Relaxed structures: R-3m Sb2Te2Se(0001) on I41/a CaZnF4(112)

6 cells of Sb2Te2Se(0001) on 2 of CaZnF4(112), with [10-10] along [1-10]; the film is strained by +4.8% and +1.9% in the plane and −3.7% along its normal. The learned potential PET-MAD placed the film on the substrate, for up to three pairs of terminations. DFT then relaxed up to 6 Å on each side of the interface, with the rest of the substrate held and the rest of the film rigid, and the same atoms of each slab alone.

The interface (24 Ca, 96 F, 36 Sb, 18 Se, 36 Te and 24 Zn atoms), relaxed in r2SCAN+rVV10:
234
Lattice="0 7.4097 0 -13.1973 0 0 0 0 60.48" pbc="T T F"
F -8.842 2.463 7.02
F -2.244 2.463 7.02
F -8.806 5.483 7.473
F -2.207 5.483 7.473
F -12.595 4.019 7.779
F -5.997 4.019 7.779
F -12.656 7.206 7.792
F -6.058 7.206 7.792
Ca -10.186 3.796 8.137
Ca -3.587 3.796 8.137
Ca -7.103 1.92 8.197
Ca -0.504 1.92 8.197
Zn -7.075 5.577 8.209
Zn -0.477 5.577 8.209
F -11.32 1.848 8.494
F -4.721 1.848 8.494
Zn -10.657 0.089 8.684
Zn -4.059 0.089 8.684
F -8.764 0.435 9.038
F -2.166 0.435 9.038
F -10.899 5.695 9.189
F -4.3 5.695 9.189
F -8.281 3.531 9.441
F -1.682 3.531 9.441
F -6.97 5.888 10.148
F -0.371 5.888 10.148
F -6.72 1.526 10.455
F -0.121 1.526 10.455
F -10.787 3.479 10.63
F -4.189 3.479 10.63
F -10.711 0.287 10.894
F -4.112 0.287 10.894
Ca -8.297 0.019 11.279
Ca -1.698 0.019 11.279
Zn -11.686 1.948 11.338
Zn -5.087 1.948 11.338
Zn -8.403 3.728 11.34
Zn -1.804 3.728 11.34
Ca -11.634 5.532 11.348
Ca -5.036 5.532 11.348
F -9.288 5.397 11.709
F -2.69 5.397 11.709
F -8.918 2.055 12.147
F -2.32 2.055 12.147
F -13.183 3.922 12.081
F -6.584 3.922 12.081
F -12.927 7.131 12.49
F -6.329 7.131 12.49
F -11.531 2.131 13.241
F -4.933 2.131 13.241
F -11.28 5.279 13.611
F -4.681 5.279 13.611
F -8.87 7.186 13.608
F -2.271 7.186 13.608
F -8.557 3.929 14.068
F -1.958 3.929 14.068
Zn -12.839 0 14.399
Zn -6.24 0 14.399
Ca -9.54 1.852 14.399
Ca -2.941 1.852 14.399
Ca -12.839 3.705 14.399
Ca -6.24 3.705 14.399
Zn -9.54 5.557 14.399
Zn -2.941 5.557 14.399
F -7.223 1.629 14.729
F -0.624 1.629 14.729
F -11.098 0.278 15.186
F -4.5 0.278 15.186
F -6.91 5.781 15.189
F -0.311 5.781 15.189
F -10.847 3.426 15.556
F -4.248 3.426 15.556
F -9.451 5.835 16.307
F -2.853 5.835 16.307
F -9.2 1.574 16.677
F -2.601 1.574 16.677
F -6.79 3.481 16.673
F -0.191 3.481 16.673
F -13.076 0.224 17.134
F -6.477 0.224 17.134
Ca -10.759 0 17.464
Ca -4.16 0 17.464
Zn -7.46 1.852 17.464
Zn -0.861 1.852 17.464
Zn -10.759 3.705 17.464
Zn -4.16 3.705 17.464
Ca -7.46 5.557 17.464
Ca -0.861 5.557 17.464
F -11.741 5.333 17.795
F -5.143 5.333 17.795
F -11.429 2.076 18.255
F -4.83 2.076 18.255
F -9.018 3.983 18.251
F -2.42 3.983 18.251
F -8.767 7.131 18.622
F -2.168 7.131 18.622
F -7.371 2.131 19.373
F -0.773 2.131 19.373
F -7.119 5.221 19.748
F -0.536 5.393 19.719
F -11.368 7.166 19.749
F -4.667 7.188 19.741
F -10.952 3.911 20.203
F -4.405 3.966 20.202
Zn -2.088 0.067 20.496
Ca -12.002 1.857 20.499
Ca -5.346 1.858 20.537
Ca -2.074 3.803 20.498
Zn -5.397 5.597 20.537
Zn -8.62 7.328 20.544
Ca -8.657 3.63 20.588
Zn -11.998 5.501 20.566
F -3.024 1.717 20.809
F -9.654 1.52 20.953
F -6.838 0.145 21.259
F -0.441 0.423 21.421
F -9.277 5.701 21.36
F -2.756 5.897 21.368
F -0.018 3.68 21.579
F -6.698 3.284 21.769
F -11.805 6.064 22.397
F -5.315 5.58 22.468
F -4.824 1.303 22.72
F -11.787 1.825 22.747
F -2.499 3.599 22.713
F -9.305 3.322 22.947
F -8.722 0.162 23.196
Zn -9.985 1.594 23.428
Zn -0.003 3.796 23.53
Ca -13.18 0.176 23.63
F -2.394 0.315 23.614
Zn -3.23 2.045 23.594
Ca -9.888 5.531 23.599
Ca -3.282 5.597 23.628
Ca -6.465 7.368 23.598
Zn -6.394 3.711 23.661
F -0.928 5.5 23.904
F -7.547 5.25 24.001
F -0.886 2.258 24.263
F -4.491 3.566 24.269
F -11.522 4.15 24.337
F -6.952 2.04 24.393
F -10.941 0.131 24.473
F -4.806 6.622 24.854
Te -8.488 1.253 27.02
Te -3.925 1.293 26.968
Te -1.883 4.939 27.031
Te -12.766 1.159 27.083
Te -6.208 4.865 27.051
Te -10.466 4.975 27.102
Sb -3.994 3.698 28.649
Sb -10.553 0.021 28.686
Sb -1.808 0.022 28.654
Sb -8.335 3.732 28.707
Sb -6.184 0.019 28.758
Sb -12.798 3.724 28.834
Se -1.701 2.536 30.425
Se -8.273 6.247 30.436
Se -4.079 6.271 30.442
Se -6.179 2.432 30.482
Se -10.715 2.571 30.468
Se -12.838 6.142 30.467
Sb -12.793 1.319 32.192
Sb -8.394 1.319 32.192
Sb -3.995 1.319 32.192
Sb -10.594 5.024 32.192
Sb -6.194 5.024 32.192
Sb -1.795 5.024 32.192
Te -10.593 0.1 33.863
Te -6.194 0.1 33.863
Te -1.795 0.1 33.863
Te -12.792 3.805 33.863
Te -8.393 3.805 33.863
Te -3.994 3.805 33.863
Te -10.592 2.527 36.858
Te -6.192 2.527 36.858
Te -1.793 2.527 36.858
Te -12.791 6.231 36.858
Te -8.392 6.231 36.858
Te -3.993 6.231 36.858
Sb -12.793 1.306 38.53
Sb -8.393 1.306 38.53
Sb -3.994 1.306 38.53
Sb -10.593 5.011 38.53
Sb -6.194 5.011 38.53
Sb -1.795 5.011 38.53
Se -10.592 0.078 40.244
Se -6.193 0.078 40.244
Se -1.794 0.078 40.244
Se -12.791 3.783 40.244
Se -8.392 3.783 40.244
Se -3.993 3.783 40.244
Sb -10.594 2.554 41.959
Sb -6.194 2.554 41.959
Sb -1.795 2.554 41.959
Sb -12.793 6.259 41.959
Sb -8.394 6.259 41.959
Sb -3.995 6.259 41.959
Te -12.792 1.335 43.631
Te -8.393 1.335 43.631
Te -3.994 1.335 43.631
Te -10.593 5.04 43.631
Te -6.194 5.04 43.631
Te -1.795 5.04 43.631
Te -10.592 0.057 46.625
Te -6.192 0.057 46.625
Te -1.793 0.057 46.625
Te -12.791 3.761 46.625
Te -8.392 3.761 46.625
Te -3.993 3.761 46.625
Sb -10.593 2.541 48.297
Sb -6.194 2.541 48.297
Sb -1.795 2.541 48.297
Sb -12.793 6.246 48.297
Sb -8.393 6.246 48.297
Sb -3.994 6.246 48.297
Se -12.784 1.339 50.023
Se -8.385 1.339 50.023
Se -3.986 1.339 50.023
Se -10.584 5.043 50.023
Se -6.185 5.043 50.023
Se -1.786 5.043 50.023
Sb -10.591 0.117 51.76
Sb -6.192 0.117 51.76
Sb -1.793 0.117 51.76
Sb -12.79 3.821 51.76
Sb -8.391 3.821 51.76
Sb -3.992 3.821 51.76
Te -10.587 2.608 53.42
Te -6.188 2.608 53.42
Te -1.789 2.608 53.42
Te -12.787 6.313 53.42
Te -8.388 6.313 53.42
Te -3.989 6.313 53.42

The strained slab of R-3m Sb2Te2Se(0001) alone (36 Sb, 18 Se and 36 Te atoms), relaxed in r2SCAN+rVV10:
90
Lattice="0 7.4097 0 -13.1973 0 0 0 0 40.32" pbc="T T F"
Te -12.787 1.233 6.983
Te -8.388 1.233 6.983
Te -3.989 1.233 6.983
Te -10.587 4.938 6.983
Te -6.188 4.938 6.983
Te -1.789 4.938 6.983
Sb -10.591 0.025 8.644
Sb -6.192 0.025 8.644
Sb -1.793 0.025 8.644
Sb -12.791 3.73 8.644
Sb -8.392 3.73 8.644
Sb -3.993 3.73 8.644
Se -10.584 2.508 10.383
Se -6.184 2.508 10.383
Se -1.785 2.508 10.383
Se -12.783 6.212 10.383
Se -8.384 6.212 10.383
Se -3.985 6.212 10.383
Sb -12.79 1.298 12.109
Sb -8.391 1.298 12.109
Sb -3.992 1.298 12.109
Sb -10.591 5.003 12.109
Sb -6.192 5.003 12.109
Sb -1.793 5.003 12.109
Te -10.59 0.079 13.78
Te -6.191 0.079 13.78
Te -1.792 0.079 13.78
Te -12.79 3.784 13.78
Te -8.391 3.784 13.78
Te -3.992 3.784 13.78
Te -10.589 2.506 16.775
Te -6.19 2.506 16.775
Te -1.791 2.506 16.775
Te -12.789 6.21 16.775
Te -8.39 6.21 16.775
Te -3.99 6.21 16.775
Sb -12.79 1.285 18.447
Sb -8.391 1.285 18.447
Sb -3.992 1.285 18.447
Sb -10.59 4.99 18.447
Sb -6.191 4.99 18.447
Sb -1.792 4.99 18.447
Se -10.589 0.057 20.162
Se -6.19 0.057 20.162
Se -1.791 0.057 20.162
Se -12.789 3.762 20.162
Se -8.39 3.762 20.162
Se -3.991 3.762 20.162
Sb -10.591 2.533 21.876
Sb -6.192 2.533 21.876
Sb -1.793 2.533 21.876
Sb -12.79 6.238 21.876
Sb -8.391 6.238 21.876
Sb -3.992 6.238 21.876
Te -12.79 1.314 23.547
Te -8.391 1.314 23.547
Te -3.992 1.314 23.547
Te -10.59 5.019 23.547
Te -6.191 5.019 23.547
Te -1.792 5.019 23.547
Te -10.589 0.036 26.542
Te -6.19 0.036 26.542
Te -1.791 0.036 26.542
Te -12.789 3.74 26.542
Te -8.39 3.74 26.542
Te -3.99 3.74 26.542
Sb -10.59 2.52 28.214
Sb -6.191 2.52 28.214
Sb -1.792 2.52 28.214
Sb -12.79 6.225 28.214
Sb -8.391 6.225 28.214
Sb -3.992 6.225 28.214
Se -12.781 1.318 29.94
Se -8.382 1.318 29.94
Se -3.983 1.318 29.94
Se -10.582 5.022 29.94
Se -6.183 5.022 29.94
Se -1.784 5.022 29.94
Sb -10.588 0.096 31.677
Sb -6.189 0.096 31.677
Sb -1.79 0.096 31.677
Sb -12.788 3.8 31.677
Sb -8.389 3.8 31.677
Sb -3.99 3.8 31.677
Te -10.585 2.587 33.337
Te -6.186 2.587 33.337
Te -1.786 2.587 33.337
Te -12.784 6.292 33.337
Te -8.385 6.292 33.337
Te -3.986 6.292 33.337
